Relaxed structures: In0.1875Al0.8125N/GaN on AlN(0001)

Each layer is strained to the substrate's lattice, and an alloy is one quasirandom cell.

A superlattice of the two layers (Al18Ga24In6N48), relaxed in r2SCAN:
96
Lattice="6.204 0 0 -3.102 5.3728 0 0 0 31.3465" pbc="T T T"
N 1.539 0.761 0.516
N 4.665 0.761 0.516
N 0 3.704 0.615
N 3.102 3.721 0.661
Al -1.532 4.495 1.281
Al 1.532 4.495 1.281
In 0 1.785 1.412
In 3.102 1.772 1.371
N -1.426 4.571 3.191
N 1.426 4.571 3.191
N 3.102 1.663 3.47
N 0 1.795 3.542
Al 1.56 0.872 4.044
Al 4.644 0.872 4.044
Al 0 3.631 3.965
In 3.102 3.645 4.015
N 1.553 0.874 5.934
N 4.651 0.874 5.934
N 0 3.605 5.874
N 3.102 3.583 6.108
Al 0 1.8 6.509
Al 3.102 1.77 6.575
Al -1.533 4.475 6.583
Al 1.533 4.475 6.583
N 0 1.807 8.404
N -1.539 4.468 8.438
N 1.539 4.468 8.438
N 3.102 1.792 8.454
Al 1.544 0.886 9.013
Al 4.66 0.886 9.013
Al 0 3.59 9.062
Al 3.102 3.598 9.052
N 1.536 0.76 10.841
N 4.669 0.76 10.842
N 0 3.693 10.936
N 3.102 3.711 10.958
Al -1.537 4.487 11.601
Al 1.537 4.487 11.601
In 0 1.78 11.747
In 3.102 1.769 11.696
N -1.432 4.557 13.516
N 1.432 4.557 13.516
N 3.102 1.655 13.792
N 0 1.788 13.867
Al 0 3.623 14.284
Al 1.559 0.861 14.359
Al 4.645 0.861 14.359
In 3.102 3.633 14.361
N 1.55 0.861 16.24
N 4.654 0.861 16.24
N 0 3.595 16.193
N 3.102 3.571 16.451
Ga 0 1.789 16.897
Ga 3.102 1.743 16.962
Ga -1.524 4.471 16.991
Ga 1.524 4.471 16.991
N 0 1.789 18.855
N 3.102 1.768 18.897
N -1.539 4.472 18.915
N 1.538 4.472 18.915
Ga 1.544 0.894 19.567
Ga 4.66 0.894 19.567
Ga 0 3.565 19.583
Ga 3.102 3.569 19.55
N 1.547 0.895 21.501
N 4.657 0.895 21.501
N 0 3.574 21.513
N 3.102 3.577 21.492
Ga 0 1.786 22.186
Ga 3.102 1.789 22.171
Ga -1.554 4.475 22.171
Ga 1.554 4.475 22.171
N 0 1.79 24.119
N 3.102 1.791 24.107
N -1.552 4.482 24.107
N 1.552 4.482 24.107
Ga 1.553 0.898 24.79
Ga 4.651 0.898 24.79
Ga 0 3.586 24.778
Ga 3.102 3.583 24.777
N 1.553 0.904 26.728
N 4.65 0.904 26.728
N 0 3.59 26.71
N 3.102 3.587 26.709
Ga 0 1.805 27.392
Ga 3.102 1.807 27.404
Ga -1.552 4.478 27.386
Ga 1.552 4.478 27.386
N 0 1.815 29.329
N 3.102 1.819 29.347
N -1.554 4.474 29.315
N 1.554 4.474 29.315
Ga 1.547 0.894 29.97
Ga 4.657 0.894 29.971
Ga 0 3.604 30.016
Ga 3.102 3.612 30.04

A superlattice of the two layers (Al20Ga24In4N48), relaxed in r2SCAN:
96
Lattice="6.204 0 0 -3.102 5.3728 0 0 0 31.3465" pbc="T T T"
N 3.102 1.652 0.66
N -1.429 4.553 0.659
N 1.429 4.553 0.659
N 0 1.793 0.751
Al 1.561 0.894 1.349
Al 4.643 0.894 1.349
Al 0 3.597 1.343
In 3.102 3.584 1.389
N 1.557 0.9 3.268
N 4.647 0.9 3.268
N 0 3.593 3.253
N 3.102 3.587 3.488
Al 0 1.802 3.889
Al -1.531 4.49 3.939
Al 1.531 4.49 3.939
Al 3.102 1.78 3.955
N 0 1.81 5.793
N 3.102 1.798 5.844
N -1.538 4.483 5.813
N 1.538 4.483 5.813
Al 1.544 0.894 6.414
Al 4.66 0.894 6.414
Al 0 3.6 6.447
Al 3.102 3.61 6.436
N 1.535 0.771 8.253
N 4.67 0.771 8.253
N 0 3.701 8.339
N 3.102 3.721 8.361
Al -1.536 4.496 9.015
Al 1.536 4.496 9.015
In 3.102 1.781 9.118
In 0 1.792 9.174
N -1.429 4.563 10.947
N 1.429 4.563 10.947
N 3.102 1.661 11.227
N 0 1.793 11.31
Al 0 3.63 11.735
Al 1.561 0.865 11.808
Al 4.643 0.865 11.808
In 3.102 3.641 11.796
N 1.553 0.866 13.709
N 4.651 0.866 13.709
N 0 3.601 13.667
N 3.102 3.578 13.904
Al 0 1.788 14.292
Al 3.102 1.756 14.357
Al -1.532 4.475 14.384
Al 1.532 4.475 14.384
N 0 1.789 16.197
N 3.102 1.77 16.239
N -1.538 4.473 16.256
N 1.538 4.473 16.256
Ga 1.544 0.893 16.93
Ga 4.66 0.893 16.93
Ga 0 3.565 16.944
Ga 3.102 3.57 16.914
N 1.547 0.892 18.876
N 4.657 0.892 18.876
N 0 3.571 18.885
N 3.102 3.574 18.867
Ga 0 1.783 19.569
Ga 3.102 1.786 19.553
Ga -1.554 4.471 19.553
Ga 1.554 4.471 19.553
N 0 1.785 21.513
N 3.102 1.786 21.502
N -1.552 4.473 21.502
N 1.552 4.473 21.502
Ga 1.553 0.889 22.188
Ga 4.651 0.889 22.188
Ga 0 3.58 22.186
Ga 3.102 3.577 22.185
N 1.553 0.891 24.136
N 4.651 0.891 24.136
N 0 3.582 24.135
N 3.102 3.579 24.134
Ga 0 1.789 24.808
Ga 3.102 1.79 24.821
Ga -1.552 4.474 24.82
Ga 1.552 4.474 24.82
N 0 1.791 26.752
N 3.102 1.794 26.771
N -1.554 4.475 26.771
N 1.554 4.475 26.771
Ga 1.546 0.898 27.442
Ga 4.658 0.898 27.442
Ga 0 3.576 27.444
Ga 3.102 3.581 27.468
N 1.54 0.903 29.387
N 4.664 0.903 29.387
N 0 3.571 29.388
N 3.102 3.583 29.429
Ga 0 1.792 30.11
Ga 3.102 1.772 30.072
Ga -1.534 4.49 30.072
Ga 1.534 4.49 30.072
